Relaxed structures from a DFT study of interstitial H in amorphous In-Ga-Zn oxide (In:Ga:Zn = 1:3:6)

They can include metastable forms and reference structures, such as a clean host or a free molecule. Learned potentials proposed many of the starting structures, and made any amorphous part.

A periodic cell (Ga21HIn7O84Zn42, charge -1), relaxed in r2SCAN:
155
Lattice="12.5287 0 0 0 12.5287 0 0 0 12.5287" pbc="T T T"
O 4.525 7.171 0.035
O 4.794 4.329 0.08
O 10.424 5.938 0.088
Zn 9.235 4.268 0.175
O 1.508 5.095 0.246
Zn 11.741 1.794 0.256
O 5.958 2.003 0.474
In 8.428 8.841 0.522
Ga 9.387 12.191 0.577
Zn 3.478 5.564 0.705
O 7.301 5.108 0.819
O 10.574 3.15 0.992
O 6.576 9.692 1
O 3.198 9.54 1.151
O 9.646 10.444 1.233
Ga 6.217 3.598 1.45
Zn 4.883 8.598 1.355
Zn 4.924 0.64 1.52
O 0.144 10.124 1.498
O 0.3 1.022 1.727
Zn 2.099 2.065 1.73
O 0.02 6.92 1.666
Zn 1.46 8.576 1.67
Zn 1.26 11.785 1.852
Zn 10.63 6.829 1.991
O 9.43 0.615 2.11
Ga 1.04 5.436 2.087
O 8.713 7.547 2.072
O 6.546 0.029 2.436
O 3.237 0.612 2.387
O 2.778 5.839 2.448
Zn 7.944 5.792 2.528
Ga 11.126 10.228 2.482
O 7.675 3.037 2.603
Zn 7.03 10.802 2.627
O 4.906 3.702 2.711
Ga 10.825 3.705 2.698
Ga 7.872 1.226 2.857
Zn 11.249 0.782 2.964
H 2.128 3.037 3.021
O 0.015 4.317 3.032
O 9.849 5.252 3.027
O 4.91 7.951 3.144
O 10.906 8.61 3.322
O 1.91 8.13 3.632
Ga 3.422 7.019 3.697
O 1.849 11.301 3.749
O 11.303 11.559 3.721
Zn 8.999 8.541 3.833
O 10.996 2.383 3.99
O 7.518 9.723 4.011
Ga 2.745 0.354 4.128
Ga 5.256 4.609 4.18
O 6.983 5.395 4.162
Zn 0.002 8.098 4.428
Zn 5.731 9.066 4.468
In 0.779 3.075 4.63
Zn 7.737 3.442 4.615
O 7.915 1.391 4.691
Zn 2.487 9.689 4.736
Zn 10.022 5.685 4.942
O 4.314 5.95 4.93
O 1.254 1.089 4.959
Zn 0.258 11.676 4.98
O 4.158 0.44 5.298
O 11.7 6.621 5.337
O 1.704 4.842 5.42
O 8.99 7.366 5.38
O 4.263 9.999 5.386
O 0.638 9.611 5.522
O 5.738 3.372 5.603
Zn 7.125 6.705 5.617
O 9.131 4.118 5.785
Zn 10.412 2.571 5.903
Ga 8.077 0.301 6.135
Ga 5.113 1.724 6.141
O 11.982 3.663 6.228
O 6.372 8.406 6.228
Ga 0.158 5.381 6.291
Zn 3.076 5.724 6.445
O 8.669 11.127 6.472
Zn 4.707 11.515 6.511
Zn 7.894 9.445 6.718
O 3.031 7.607 6.77
O 6.366 0.487 6.899
O 9.617 1.062 6.905
Zn 10.219 7.716 6.865
O 12.355 11.749 7.009
Zn 4.585 8.613 7.057
O 7.105 5.82 7.338
Ga 0.234 9.877 7.28
Zn 10.379 11.616 7.332
Zn 5.777 4.396 7.385
O 11.059 9.29 7.615
O 4.386 1.933 7.843
In 8.941 4.653 7.841
O 10.504 6.029 7.794
O 0.715 6.219 7.842
O 3.898 4.637 7.872
Zn 0.737 0.57 8.145
O 4.349 10.627 8.173
O 1.306 2.506 8.258
O 8.612 8.447 8.276
O 7.179 3.402 8.425
Zn 2.068 7.598 8.43
Ga 3.049 3.019 8.502
O 1.416 9.44 8.556
Zn 6.204 1.608 8.688
Zn 9.458 1.567 8.819
O 10.192 3.314 8.853
Ga 11.87 6.091 9.024
In 7.139 7.133 9.012
O 5.352 8.123 8.968
O 11.461 0.86 9.191
Zn 2.575 10.805 9.191
O 9.697 11.272 9.29
In 12.124 2.957 9.446
O 1.958 0.003 9.518
In 10.219 9.157 9.609
Ga 5.122 9.792 9.639
O 7.822 0.959 9.672
Zn 3.976 5.489 9.725
O 8.432 5.592 9.844
Zn 7.926 11.598 9.861
O 2.65 6.752 10.048
Ga 7.16 4.118 10.16
O 5.889 5.512 10.228
O 3.224 3.611 10.288
O 12.432 4.894 10.333
O 11.324 7.375 10.253
O 6.578 10.474 10.437
Ga 11.085 12.043 10.374
O 5.751 2.353 10.494
O 11.691 10.354 10.669
O 3.61 9.844 10.775
Zn 9.599 6.555 11.014
O 8.796 8.365 11.125
Zn 1.778 0.753 11.267
O 0.372 2.212 11.279
Zn 3.043 7.989 11.425
Ga 7.203 1.597 11.523
O 8.143 3.217 11.458
Zn 1.637 3.674 11.495
Ga 4.391 2.773 11.685
O 10.699 0.275 12
In 12.523 6.478 11.951
Zn 0.411 10.015 12.018
O 1.209 8.219 12.147
O 7.831 12.419 12.123
Zn 5.947 5.922 12.151
Zn 6.304 11.15 12.239
O 1.662 11.611 12.345
O 2.839 2.057 12.42
Ga 3.326 10.823 12.393
O 4.663 12.029 12.47

A periodic cell (Ga21HIn7O84Zn42, charge -1), relaxed in HSE06:
155
Lattice="12.5287 0 0 0 12.5287 0 0 0 12.5287" pbc="T T T"
Zn 9.229 4.26 0.14
O 10.419 5.92 0.054
O 4.655 11.902 0.112
Zn 11.714 1.807 0.226
O 4.572 7.007 0.168
O 1.378 5.009 0.257
In 8.454 8.849 0.521
O 6.187 1.905 0.61
Ga 9.364 12.191 0.58
O 7.367 5.093 0.783
O 10.546 3.149 0.993
O 3.179 9.338 1.029
O 6.595 9.642 0.999
Zn 3.838 5.28 1.127
O 9.618 10.458 1.271
Ga 6.308 3.574 1.376
Zn 4.919 8.52 1.369
O 0.104 10.08 1.474
Zn 5.004 0.61 1.563
Zn 1.402 8.496 1.649
O 0.286 1.03 1.697
Zn 2.073 2.073 1.704
O 12.519 6.905 1.668
Zn 1.124 11.763 1.823
Ga 1.006 5.398 2.042
Zn 10.621 6.806 1.975
O 9.389 0.65 2.087
O 8.732 7.547 2.052
O 2.688 5.934 2.444
O 3.407 0.923 2.507
O 4.967 4.182 2.505
Zn 7.937 5.795 2.517
Ga 11.109 10.219 2.482
Zn 7.059 10.742 2.614
O 6.556 12.5 2.574
O 7.596 3.048 2.696
Ga 10.81 3.714 2.693
Zn 11.207 0.806 2.932
Ga 7.84 1.228 2.88
H 2.049 3.182 2.905
O 9.83 5.25 3.029
O 12.495 4.366 3.075
O 4.869 7.988 3.19
O 10.904 8.631 3.35
O 1.887 8.183 3.646
O 1.901 11.384 3.647
Ga 3.374 7.063 3.715
O 11.35 11.584 3.664
Zn 9.005 8.522 3.833
O 10.975 2.389 3.972
O 7.52 9.685 4.03
Ga 2.765 0.429 4.111
Ga 5.298 4.713 4.171
O 7.009 5.458 4.186
Zn 0.009 8.144 4.445
Zn 5.728 9.076 4.508
In 0.751 3.112 4.624
O 7.948 1.405 4.713
Zn 7.729 3.451 4.653
Zn 2.497 9.77 4.664
O 1.244 1.136 4.903
Zn 10.048 5.696 4.933
O 4.263 5.969 4.918
Zn 0.28 11.732 4.948
O 4.099 0.463 5.372
O 11.72 6.655 5.361
O 9.019 7.37 5.395
O 4.254 10.026 5.386
O 5.707 3.388 5.524
O 1.697 4.821 5.455
O 0.657 9.708 5.49
Zn 7.168 6.739 5.653
O 9.137 4.129 5.787
Zn 10.402 2.566 5.877
Ga 5.112 1.743 6.134
Ga 8.072 0.319 6.151
O 11.955 3.689 6.208
Ga 0.158 5.393 6.305
O 6.376 8.416 6.271
Zn 3.058 5.754 6.455
O 8.668 11.151 6.463
Zn 4.672 11.527 6.532
Zn 7.917 9.46 6.718
O 3.028 7.62 6.813
Zn 10.287 7.717 6.845
O 6.361 0.523 6.901
O 9.616 1.077 6.912
O 12.351 11.788 6.991
Zn 4.569 8.641 7.071
O 7.124 5.784 7.338
Ga 0.246 9.927 7.251
Zn 10.375 11.644 7.332
Zn 5.763 4.375 7.392
O 11.082 9.313 7.59
O 4.395 2.019 7.815
In 8.971 4.661 7.812
O 10.53 6.021 7.772
O 3.892 4.667 7.869
O 0.732 6.222 7.851
Zn 0.727 0.573 8.164
O 1.282 2.516 8.245
O 4.352 10.598 8.179
O 8.644 8.454 8.269
Ga 3.017 3.054 8.453
O 7.135 3.393 8.469
Zn 2.07 7.625 8.481
O 1.4 9.464 8.533
Zn 6.173 1.575 8.729
Zn 9.453 1.576 8.82
O 10.166 3.334 8.878
In 7.159 7.158 8.947
Ga 11.878 6.1 9.013
O 5.378 8.107 8.983
O 11.445 0.867 9.198
Zn 2.581 10.783 9.217
O 9.697 11.27 9.286
In 12.107 2.959 9.435
O 1.949 12.513 9.518
In 10.253 9.174 9.582
O 7.845 0.963 9.678
Zn 3.989 5.507 9.72
Ga 5.11 9.764 9.653
O 8.48 5.655 9.806
Zn 7.934 11.603 9.897
Ga 7.286 4.215 10.121
O 2.714 6.797 10.082
O 3.199 3.608 10.244
O 5.927 5.498 10.192
O 11.335 7.388 10.225
O 12.413 4.885 10.3
O 6.564 10.469 10.421
Ga 11.065 12.048 10.375
O 5.562 1.845 10.577
O 11.693 10.372 10.654
O 3.61 9.818 10.782
Zn 9.626 6.625 11.005
O 8.85 8.426 11.136
Zn 1.741 0.711 11.268
O 0.346 2.196 11.251
O 8.058 3.206 11.43
Ga 7.163 1.538 11.522
Ga 4.297 2.698 11.55
Zn 1.62 3.657 11.496
Zn 3.058 7.891 11.598
In 12.507 6.418 11.948
O 10.682 0.261 12.007
Zn 0.4 9.957 11.991
Zn 5.963 5.858 12.102
O 1.148 8.159 12.117
O 7.837 12.344 12.09
Zn 6.288 11.098 12.224
O 2.8 2.022 12.384
Ga 3.308 10.746 12.411
O 1.663 11.566 12.367
O 4.889 4.164 12.48

A periodic cell (Ga21HIn7O84Zn42, charge -1), relaxed in r2SCAN:
155
Lattice="12.5287 0 0 0 12.5287 0 0 0 12.5287" pbc="T T T"
Zn 9.276 4.316 0.023
O 10.436 5.944 0.036
O 4.83 4.32 0.06
O 4.684 11.957 0.089
O 1.604 5.065 0.197
Zn 11.661 1.775 0.334
O 6.001 2.025 0.462
In 8.477 8.851 0.484
Zn 3.527 5.655 0.551
Ga 9.348 12.229 0.682
O 7.35 5.082 0.84
O 6.606 9.702 0.871
O 10.447 3.125 0.983
O 3.193 9.334 0.961
Zn 4.968 8.582 1.294
O 9.64 10.454 1.267
Ga 6.239 3.622 1.39
O 0.117 10.015 1.487
Zn 4.932 0.704 1.558
O 0.264 0.921 1.701
Zn 1.957 2.037 1.703
Zn 1.46 8.484 1.682
O 0.05 6.553 1.831
Zn 1.148 11.69 1.853
Zn 10.656 6.675 2.001
O 8.78 7.535 2.022
Ga 1.247 5.184 2.112
O 9.437 0.587 2.264
O 2.921 5.933 2.33
O 6.487 0.022 2.542
O 3.334 0.997 2.539
Zn 7.909 5.871 2.544
Ga 11.116 10.213 2.495
Zn 6.988 10.776 2.497
O 7.927 2.976 2.748
Ga 9.85 3.331 2.691
O 1.244 3.507 2.791
O 5.077 3.675 2.757
Ga 7.849 1.105 3.042
O 9.79 5.173 3.012
Zn 11.381 0.846 3.11
O 4.938 8.067 3.124
O 10.931 8.585 3.319
Ga 3.472 7.078 3.632
O 1.927 8.144 3.619
O 2.013 11.232 3.588
O 11.43 11.551 3.694
Zn 9.013 8.547 3.794
O 7.53 9.724 3.901
O 10.759 2.418 3.974
Ga 2.863 0.251 4.131
Ga 5.309 4.683 4.19
O 7.034 5.43 4.193
Zn 0.027 8.092 4.399
Zn 5.743 9.191 4.472
Zn 2.56 9.682 4.744
O 1.263 0.977 4.84
In 1.756 3.092 4.826
O 7.743 1.313 4.867
Zn 7.61 3.333 4.884
Zn 9.924 5.674 4.892
O 4.332 6.028 4.899
Zn 0.368 11.666 4.968
O 1.68 5.173 5.286
O 11.641 6.594 5.258
O 4.242 0.48 5.355
O 8.973 7.384 5.363
O 4.305 10.128 5.404
O 0.694 9.633 5.506
O 5.679 3.448 5.614
Zn 7.087 6.759 5.629
O 9.182 4.066 5.811
Ga 4.135 2.27 5.877
Zn 10.482 2.528 5.889
Ga 8.098 0.184 6.237
Ga 0.157 5.481 6.248
O 6.371 8.464 6.22
O 12.26 3.556 6.256
O 8.842 11.025 6.291
Zn 3.108 5.859 6.44
Zn 4.865 11.676 6.609
Zn 7.959 9.418 6.651
O 3.034 7.72 6.815
Zn 10.231 7.698 6.837
O 9.677 1.009 6.901
H 0.255 3.184 7.021
Zn 4.58 8.766 7.049
O 12.411 11.741 7.036
O 7.098 5.821 7.327
Ga 0.274 9.865 7.275
Zn 10.449 11.553 7.285
Zn 5.739 4.402 7.382
O 6.651 12.486 7.429
O 11.1 9.256 7.588
O 10.58 5.976 7.708
O 4.326 1.996 7.756
In 8.945 4.67 7.838
O 0.75 6.216 7.839
O 3.839 4.7 7.874
O 8.637 8.401 8.224
O 4.308 10.613 8.155
Zn 0.683 0.532 8.255
O 1.204 2.58 8.259
O 7.17 3.377 8.359
Ga 3.009 3.05 8.525
Zn 2.096 7.641 8.488
Zn 6.163 1.603 8.556
O 1.388 9.467 8.623
O 10.263 3.297 8.726
Zn 9.471 1.568 8.791
Ga 11.885 6.106 9.01
In 7.134 7.137 9.002
O 5.362 8.133 8.983
Zn 7.672 11.688 9.133
Zn 2.582 10.848 9.18
O 9.606 11.268 9.181
O 11.454 0.849 9.29
O 2.014 0.073 9.54
In 12.063 2.927 9.635
In 10.173 9.17 9.566
Ga 5.117 9.808 9.63
O 7.905 0.997 9.723
Zn 3.963 5.536 9.732
O 8.44 5.571 9.808
Ga 7.125 4.068 10.096
O 2.651 6.802 10.118
O 5.889 5.482 10.185
O 11.31 7.39 10.208
O 3.242 3.609 10.289
O 12.379 4.899 10.341
O 6.576 10.638 10.27
O 5.768 2.308 10.443
Ga 10.874 12.03 10.405
O 11.548 10.364 10.723
O 3.604 9.881 10.758
Zn 9.617 6.579 10.947
O 8.74 8.34 11.076
Zn 1.767 0.701 11.328
O 0.373 2.198 11.405
O 8.133 3.248 11.414
Ga 7.271 1.57 11.471
Zn 3.014 8.054 11.513
Zn 1.734 3.576 11.564
Ga 4.449 2.74 11.677
O 10.615 0.292 12.039
In 12.527 6.361 11.994
Zn 0.322 9.949 12.01
Zn 6.033 5.891 12.103
Zn 6.35 11.204 12.09
O 1.096 8.136 12.213
O 7.785 12.497 12.303
O 2.889 2.01 12.411
Ga 3.33 10.798 12.404
O 1.644 11.545 12.367
O 4.657 7.18 12.476

A periodic cell (Ga21HIn7O84Zn42, charge -1), relaxed in HSE06:
155
Lattice="12.5287 0 0 0 12.5287 0 0 0 12.5287" pbc="T T T"
O 4.816 4.278 0.001
Zn 9.248 4.281 0.008
O 1.597 5.048 0.164
O 4.685 11.902 0.168
Zn 11.652 1.784 0.301
O 5.995 2.022 0.501
Zn 3.53 5.609 0.549
In 8.505 8.885 0.504
Ga 9.339 12.249 0.681
O 7.322 5.086 0.841
O 3.184 9.303 0.939
O 6.625 9.682 0.884
O 10.413 3.106 0.979
Zn 4.968 8.568 1.289
O 9.642 10.482 1.291
Ga 6.189 3.64 1.352
O 0.109 10.014 1.482
Zn 4.954 0.687 1.59
O 0.26 0.932 1.675
Zn 1.961 2.016 1.677
Zn 1.451 8.478 1.67
O 0.018 6.519 1.783
Zn 10.636 6.608 1.943
Zn 1.125 11.691 1.85
O 8.815 7.532 1.998
Ga 1.231 5.175 2.06
O 9.435 0.602 2.263
O 2.873 5.972 2.29
Zn 7.902 5.878 2.528
Ga 11.126 10.231 2.506
Zn 6.999 10.76 2.51
O 6.506 0.006 2.578
O 3.36 1.047 2.566
Ga 9.832 3.321 2.69
O 5.06 3.768 2.731
O 7.929 2.973 2.791
O 1.284 3.515 2.762
O 9.773 5.16 3.007
Zn 11.383 0.869 3.086
Ga 7.855 1.103 3.061
O 4.919 8.069 3.124
O 10.941 8.63 3.353
Ga 3.455 7.079 3.604
O 1.913 8.142 3.618
O 2.03 11.254 3.58
O 11.474 11.583 3.675
Zn 9.034 8.539 3.789
O 7.526 9.688 3.904
O 10.766 2.432 3.966
Ga 2.889 0.257 4.131
Ga 5.328 4.717 4.191
O 7.024 5.488 4.185
Zn 0.017 8.105 4.429
Zn 5.743 9.158 4.487
In 1.954 3.089 4.718
Zn 2.561 9.691 4.723
O 1.317 1.012 4.856
O 7.754 1.304 4.883
Zn 7.625 3.328 4.872
Zn 9.941 5.679 4.879
O 4.261 6 4.865
Zn 0.389 11.698 4.971
O 4.283 0.46 5.341
O 11.664 6.567 5.256
O 1.644 5.039 5.385
O 9.002 7.391 5.372
O 4.308 10.11 5.409
O 0.707 9.654 5.51
O 5.718 3.467 5.598
Zn 7.134 6.764 5.649
Ga 4.218 2.248 5.845
O 9.172 4.077 5.815
Zn 10.466 2.522 5.867
O 6.387 8.456 6.243
Ga 8.096 0.193 6.263
Ga 0.115 5.434 6.288
O 8.851 11.046 6.282
Zn 3.081 5.847 6.44
O 12.07 3.61 6.458
Zn 7.975 9.434 6.64
Zn 4.882 11.659 6.609
O 3.053 7.697 6.832
O 9.663 1.036 6.923
Zn 10.242 7.705 6.855
H 0.221 3.175 7.027
O 12.409 11.755 7.025
Zn 4.579 8.765 7.056
O 7.128 5.798 7.334
Ga 0.276 9.886 7.271
Zn 10.448 11.578 7.288
Zn 5.749 4.382 7.394
O 6.657 12.48 7.446
O 11.112 9.266 7.594
O 4.334 2.011 7.716
O 10.573 5.989 7.727
In 8.974 4.666 7.827
O 0.73 6.259 7.827
O 3.85 4.69 7.864
Zn 0.684 0.548 8.247
O 8.651 8.429 8.231
O 4.319 10.606 8.16
O 1.214 2.58 8.252
O 7.14 3.376 8.42
Ga 3.016 3.045 8.5
Zn 2.089 7.65 8.489
Zn 6.134 1.572 8.605
O 1.394 9.481 8.606
Zn 9.47 1.587 8.81
O 10.168 3.351 8.922
In 7.143 7.165 8.945
Ga 11.891 6.13 9.01
O 5.387 8.146 8.995
Zn 2.595 10.847 9.18
O 9.618 11.279 9.179
Zn 7.682 11.699 9.174
O 11.45 0.871 9.276
O 2.003 0.063 9.529
In 12.058 2.953 9.595
In 10.198 9.197 9.566
Ga 5.123 9.814 9.637
O 7.926 1 9.748
Zn 3.966 5.518 9.719
O 8.458 5.643 9.793
Ga 7.233 4.186 10.076
O 2.681 6.808 10.11
O 5.905 5.489 10.174
O 11.327 7.41 10.206
O 3.256 3.586 10.263
O 12.409 4.913 10.313
O 6.574 10.636 10.286
Ga 10.879 12.05 10.394
O 5.617 1.942 10.488
O 11.566 10.393 10.708
O 3.614 9.887 10.762
Zn 9.632 6.641 10.955
O 8.808 8.407 11.11
Zn 1.74 0.692 11.309
O 0.349 2.211 11.364
O 8.01 3.259 11.434
Ga 7.204 1.541 11.463
Zn 1.73 3.569 11.517
Zn 3.015 8.049 11.518
Ga 4.42 2.671 11.656
O 10.6 0.293 12.03
In 0.001 6.348 11.974
Zn 0.319 9.944 12.005
Zn 6.012 5.882 12.086
Zn 6.344 11.193 12.106
O 1.079 8.121 12.203
O 7.77 12.497 12.322
O 2.848 2 12.393
Ga 3.322 10.784 12.411
O 1.647 11.539 12.368
O 10.433 5.891 12.52
O 4.647 7.153 12.493
